Relaxed structures from a DFT study of a (100) superlattice of rutile TiO2 and ZrO2; 1 and 3 cation planes in turn, stress-free

They can include metastable forms, forms that only their symmetry keeps from distorting, and reference structures, such as a clean host or a free molecule. Many lattices were held, and may come from another functional. Learned potentials proposed many of the starting structures, and made any amorphous part.

A crystal, started in the rutile structure (TiZr3O8), loosely relaxed in PBEsol with the lattice free:
{"group": "P2_1/m", "cell": {"a": 4.783, "b": 6.402, "c": 9.557, "beta": 90.92}, "sites": [["O", "2e", 0.1837, 0.25, 0.8457], ["O", "2e", 0.193, 0.75, 0.8394], ["O", "2e", 0.2062, 0.75, 0.3606], ["O", "2e", 0.2175, 0.25, 0.3528], ["O", "4f", 0.306, 0.5032, 0.0995], ["O", "4f", 0.3107, 0.0147, 0.5926], ["Ti", "2e", 0.4709, 0.25, 0.515], ["Zr", "2e", 0.4953, 0.25, 0.0016], ["Zr", "4f", 0.0071, 0.0001, 0.2582]]}

A crystal, started in the rutile structure (TiZr3O8), relaxed in PBEsol with the lattice free:
{"group": "P2", "cell": {"a": 4.779, "b": 3.209, "c": 9.564, "beta": 91.02}, "sites": [["O", "2e", 0.1877, 0.9947, 0.3427], ["O", "2e", 0.2127, 0.9944, 0.8566], ["O", "2e", 0.3065, 0.4936, 0.5994], ["O", "2e", 0.309, 0.4886, 0.0929], ["Ti", "1c", 0.5, 0.0842, 0], ["Zr", "1d", 0.5, 0.9939, 0.5], ["Zr", "2e", 0.008, 0.4969, 0.7578]]}

A crystal, started in the rutile structure (TiZr3O8), relaxed in r2SCAN+rVV10 with the lattice free:
{"group": "P2", "cell": {"a": 4.779, "b": 3.22, "c": 9.566, "beta": 90.98}, "sites": [["O", "2e", 0.1879, 0.9949, 0.3426], ["O", "2e", 0.2128, 0.9948, 0.8569], ["O", "2e", 0.3063, 0.4939, 0.5995], ["O", "2e", 0.3096, 0.4889, 0.0924], ["Ti", "1c", 0.5, 0.081, 0], ["Zr", "1d", 0.5, 0.9941, 0.5], ["Zr", "2e", 0.0077, 0.497, 0.7581]]}

A crystal, started in the rutile structure (TiZr3O8), relaxed in LDA with the lattice free:
{"group": "P2", "cell": {"a": 4.741, "b": 3.187, "c": 9.49, "beta": 90.94}, "sites": [["O", "2e", 0.1886, 0.9947, 0.3424], ["O", "2e", 0.2127, 0.9942, 0.8571], ["O", "2e", 0.3057, 0.4937, 0.5995], ["O", "2e", 0.3101, 0.4916, 0.0924], ["Ti", "1c", 0.5, 0.0789, 0], ["Zr", "1d", 0.5, 0.9939, 0.5], ["Zr", "2e", 0.0072, 0.4966, 0.7583]]}
